Relaxed structures from a DFT study of Mo(HI)(NH)I3 adsorbed on Mo/N-terminated β-Mo2N(001)

They can include metastable forms and reference structures, such as a clean host or a free molecule. Learned potentials proposed many of the starting structures, and made any amorphous part.

A slab (H2I4Mo73N37), relaxed in rev-vdW-DF2 with the first 72 atoms held:
116
Lattice="12.0037 0 0 -3.0009 9.0027 0 0 0 27.5" pbc="T T F"
Mo 1.511 1.5 6
Mo 7.512 1.5 6
Mo -1.49 4.501 6
Mo 4.511 4.501 6
Mo 1.51 7.502 6
Mo 7.512 7.502 6
N 0.01 0 6.094
N 6.012 0 6.094
N 3.011 3.001 6.094
N 9.013 3.001 6.094
N 0.01 6.002 6.094
N 6.012 6.002 6.094
Mo 4.511 1.5 6.189
Mo 10.513 1.5 6.189
Mo 1.511 4.501 6.189
Mo 7.512 4.501 6.189
Mo -1.49 7.502 6.189
Mo 4.511 7.502 6.189
Mo 3.011 0 7.997
Mo 9.013 0 7.997
Mo 0.01 3.001 7.997
Mo 6.012 3.001 7.997
Mo 3.011 6.002 7.997
Mo 9.013 6.002 7.997
N 1.511 1.5 8.091
N 7.512 1.5 8.091
N -1.49 4.501 8.091
N 4.511 4.501 8.091
N 1.51 7.502 8.091
N 7.512 7.502 8.091
Mo 0.01 0 8.185
Mo 6.012 0 8.185
Mo 3.011 3.001 8.185
Mo 9.013 3.001 8.185
Mo 0.01 6.002 8.185
Mo 6.012 6.002 8.185
Mo 4.511 1.5 9.993
Mo 10.513 1.5 9.993
Mo 1.511 4.501 9.993
Mo 7.512 4.501 9.993
Mo -1.49 7.502 9.993
Mo 4.511 7.502 9.993
N 3.011 0 10.088
N 9.013 0 10.088
N 0.01 3.001 10.088
N 6.012 3.001 10.088
N 3.011 6.002 10.088
N 9.013 6.002 10.088
Mo 1.511 1.5 10.182
Mo 7.512 1.5 10.182
Mo -1.49 4.501 10.182
Mo 4.511 4.501 10.182
Mo 1.51 7.502 10.182
Mo 7.512 7.502 10.182
Mo 0.01 0 11.99
Mo 6.012 0 11.99
Mo 3.011 3.001 11.99
Mo 9.013 3.001 11.99
Mo 0.01 6.002 11.99
Mo 6.012 6.002 11.99
N 4.511 1.5 12.084
N 10.513 1.5 12.084
N 1.511 4.501 12.084
N 7.512 4.501 12.084
N -1.49 7.502 12.084
N 4.511 7.502 12.084
Mo 3.011 0 12.178
Mo 9.013 0 12.178
Mo 0.01 3.001 12.178
Mo 6.012 3.001 12.178
Mo 3.011 6.002 12.178
Mo 9.013 6.002 12.178
N 9.02 2.998 14.048
Mo -1.483 4.493 13.989
N 0.011 6.002 14.046
N 5.999 6.016 14.035
N -2.975 9.001 14.046
N 5.992 0.011 14.06
N 3.009 3.005 14.067
Mo 7.508 7.504 14.063
Mo 1.523 1.488 14.178
Mo 7.521 1.532 14.177
Mo 4.54 4.511 14.168
Mo 7.492 4.452 14.229
Mo 1.481 7.492 14.187
Mo -1.436 7.56 14.225
Mo 4.495 1.498 14.271
Mo 10.508 1.485 14.271
Mo 1.513 4.526 14.272
Mo 4.501 7.522 14.256
Mo -0.007 2.998 15.949
Mo 0.046 0.036 16.048
Mo 3.023 0.027 15.98
Mo 8.961 5.936 16.011
Mo 3.001 6.013 15.989
Mo 3.024 9.001 16.046
Mo 6.001 8.963 15.991
Mo 2.972 3.028 16.06
Mo 6.023 3.04 16.082
N -1.439 4.473 16.054
Mo 6.051 5.955 16.097
Mo -0.015 6.08 16.082
N 7.539 7.557 16.124
Mo 8.927 3.023 16.216
N 7.496 1.462 16.302
N 4.462 4.523 16.269
N 1.534 1.513 16.36
N 1.526 7.538 16.356
N 8.987 3.24 18.174
Mo 7.865 4.799 18.155
I -1.836 6.731 18.458
I 5.856 6.85 18.743
I 5.695 2.854 18.871
H 9.349 2.68 18.954
I 8.06 4.544 21.097
H 9.285 5.571 21.494

A slab (H2I4Mo73N37), relaxed in rev-vdW-DF2 with the first 72 atoms held:
116
Lattice="12.0037 0 0 -3.0009 9.0027 0 0 0 27.5" pbc="T T F"
Mo 1.511 1.5 6
Mo 7.512 1.5 6
Mo -1.49 4.501 6
Mo 4.511 4.501 6
Mo 1.51 7.502 6
Mo 7.512 7.502 6
N 0.01 0 6.094
N 6.012 0 6.094
N 3.011 3.001 6.094
N 9.013 3.001 6.094
N 0.01 6.002 6.094
N 6.012 6.002 6.094
Mo 4.511 1.5 6.189
Mo 10.513 1.5 6.189
Mo 1.511 4.501 6.189
Mo 7.512 4.501 6.189
Mo -1.49 7.502 6.189
Mo 4.511 7.502 6.189
Mo 3.011 0 7.997
Mo 9.013 0 7.997
Mo 0.01 3.001 7.997
Mo 6.012 3.001 7.997
Mo 3.011 6.002 7.997
Mo 9.013 6.002 7.997
N 1.511 1.5 8.091
N 7.512 1.5 8.091
N -1.49 4.501 8.091
N 4.511 4.501 8.091
N 1.51 7.502 8.091
N 7.512 7.502 8.091
Mo 0.01 0 8.185
Mo 6.012 0 8.185
Mo 3.011 3.001 8.185
Mo 9.013 3.001 8.185
Mo 0.01 6.002 8.185
Mo 6.012 6.002 8.185
Mo 4.511 1.5 9.993
Mo 10.513 1.5 9.993
Mo 1.511 4.501 9.993
Mo 7.512 4.501 9.993
Mo -1.49 7.502 9.993
Mo 4.511 7.502 9.993
N 3.011 0 10.088
N 9.013 0 10.088
N 0.01 3.001 10.088
N 6.012 3.001 10.088
N 3.011 6.002 10.088
N 9.013 6.002 10.088
Mo 1.511 1.5 10.182
Mo 7.512 1.5 10.182
Mo -1.49 4.501 10.182
Mo 4.511 4.501 10.182
Mo 1.51 7.502 10.182
Mo 7.512 7.502 10.182
Mo 0.01 0 11.99
Mo 6.012 0 11.99
Mo 3.011 3.001 11.99
Mo 9.013 3.001 11.99
Mo 0.01 6.002 11.99
Mo 6.012 6.002 11.99
N 4.511 1.5 12.084
N 10.513 1.5 12.084
N 1.511 4.501 12.084
N 7.512 4.501 12.084
N -1.49 7.502 12.084
N 4.511 7.502 12.084
Mo 3.011 0 12.178
Mo 9.013 0 12.178
Mo 0.01 3.001 12.178
Mo 6.012 3.001 12.178
Mo 3.011 6.002 12.178
Mo 9.013 6.002 12.178
N -0.013 6.027 14.027
N 6.03 5.973 14.038
N 0.003 0.009 14.053
Mo 1.487 1.557 14.146
N 2.997 3.009 14.06
N 9.011 2.991 14.059
Mo 4.505 4.491 14.121
Mo 1.528 7.49 14.059
N 3.021 8.986 14.071
Mo 4.513 1.506 14.213
Mo 7.513 1.461 14.166
Mo -1.479 4.515 14.161
Mo 1.508 4.511 14.245
Mo -1.549 7.45 14.248
Mo 4.517 7.495 14.236
Mo 7.505 7.49 14.159
Mo 10.527 1.517 14.259
Mo 7.556 4.546 14.252
Mo 0.036 3.037 16.012
Mo 6.006 3 16.029
Mo 9.025 3.011 16.047
Mo 2.983 5.979 15.974
Mo 9.017 6.014 15.984
Mo -2.986 9.001 16.041
Mo 0.047 8.998 16.046
Mo 5.994 8.969 16.003
Mo 6 0.126 16.129
Mo 0.018 5.899 16.058
Mo 5.983 6.111 16.065
N 1.506 7.487 16.128
Mo 3.089 2.863 16.162
N 4.525 4.526 16.187
N 1.446 1.514 16.27
N 7.586 1.518 16.269
N 10.462 4.504 16.323
N 7.568 7.508 16.319
Mo 4.412 1.511 17.966
N 3.19 0.066 18.053
I 4.642 7.603 18.238
I 1.38 4.638 18.253
H -0.19 8.399 18.729
I 6.357 3.303 18.806
I 3.39 1.637 20.699
H 4.471 2.356 21.707

A slab (H2I4Mo73N37), relaxed in rev-vdW-DF2 with the first 72 atoms held:
116
Lattice="12.0037 0 0 -3.0009 9.0027 0 0 0 27.5" pbc="T T F"
Mo 1.511 1.5 6
Mo 7.512 1.5 6
Mo -1.49 4.501 6
Mo 4.511 4.501 6
Mo 1.51 7.502 6
Mo 7.512 7.502 6
N 0.01 0 6.094
N 6.012 0 6.094
N 3.011 3.001 6.094
N 9.013 3.001 6.094
N 0.01 6.002 6.094
N 6.012 6.002 6.094
Mo 4.511 1.5 6.189
Mo 10.513 1.5 6.189
Mo 1.511 4.501 6.189
Mo 7.512 4.501 6.189
Mo -1.49 7.502 6.189
Mo 4.511 7.502 6.189
Mo 3.011 0 7.997
Mo 9.013 0 7.997
Mo 0.01 3.001 7.997
Mo 6.012 3.001 7.997
Mo 3.011 6.002 7.997
Mo 9.013 6.002 7.997
N 1.511 1.5 8.091
N 7.512 1.5 8.091
N -1.49 4.501 8.091
N 4.511 4.501 8.091
N 1.51 7.502 8.091
N 7.512 7.502 8.091
Mo 0.01 0 8.185
Mo 6.012 0 8.185
Mo 3.011 3.001 8.185
Mo 9.013 3.001 8.185
Mo 0.01 6.002 8.185
Mo 6.012 6.002 8.185
Mo 4.511 1.5 9.993
Mo 10.513 1.5 9.993
Mo 1.511 4.501 9.993
Mo 7.512 4.501 9.993
Mo -1.49 7.502 9.993
Mo 4.511 7.502 9.993
N 3.011 0 10.088
N 9.013 0 10.088
N 0.01 3.001 10.088
N 6.012 3.001 10.088
N 3.011 6.002 10.088
N 9.013 6.002 10.088
Mo 1.511 1.5 10.182
Mo 7.512 1.5 10.182
Mo -1.49 4.501 10.182
Mo 4.511 4.501 10.182
Mo 1.51 7.502 10.182
Mo 7.512 7.502 10.182
Mo 0.01 0 11.99
Mo 6.012 0 11.99
Mo 3.011 3.001 11.99
Mo 9.013 3.001 11.99
Mo 0.01 6.002 11.99
Mo 6.012 6.002 11.99
N 4.511 1.5 12.084
N 10.513 1.5 12.084
N 1.511 4.501 12.084
N 7.512 4.501 12.084
N -1.49 7.502 12.084
N 4.511 7.502 12.084
Mo 3.011 0 12.178
Mo 9.013 0 12.178
Mo 0.01 3.001 12.178
Mo 6.012 3.001 12.178
Mo 3.011 6.002 12.178
Mo 9.013 6.002 12.178
Mo 1.506 1.477 13.863
N 9.003 3.017 14.043
N 0.005 6.001 14.044
N 3.023 8.987 14.023
N 11.992 0.006 14.069
Mo 7.506 1.503 14.074
N 3.004 2.986 14.096
N 6.002 5.989 14.077
Mo 1.58 7.45 14.1
Mo 4.537 1.549 14.244
Mo 4.5 4.485 14.2
Mo 10.469 4.532 14.188
Mo 7.516 7.472 14.168
Mo 10.48 1.464 14.259
Mo 7.532 4.503 14.294
Mo 1.537 4.551 14.254
Mo -1.53 7.492 14.253
Mo 4.488 7.498 14.284
Mo 3.035 0.008 15.934
N 1.528 1.512 15.855
Mo 9.052 0.068 16.023
Mo 5.96 2.96 16.02
Mo 0.116 3.06 15.999
Mo 3.021 6.011 16.004
Mo 9.052 6.067 16.049
Mo 5.895 0.052 16.061
N 7.494 1.51 16.123
Mo 9.118 2.965 16.09
Mo 3.022 3.11 16.141
Mo 6.006 6.009 16.064
Mo -0.063 6.072 16.08
Mo 8.95 8.968 16.114
N -1.489 4.52 16.313
N 1.537 7.452 16.256
N 4.548 4.561 16.385
N 7.47 7.491 16.351
N 1.485 3.14 17.631
Mo 1.645 1.078 17.831
I 5.109 1.489 18.441
H 1.407 3.806 18.407
I -1.395 7.176 18.41
I 9.269 1.514 18.629
H 11.079 1.449 19.622
I 0.668 1.347 20.514
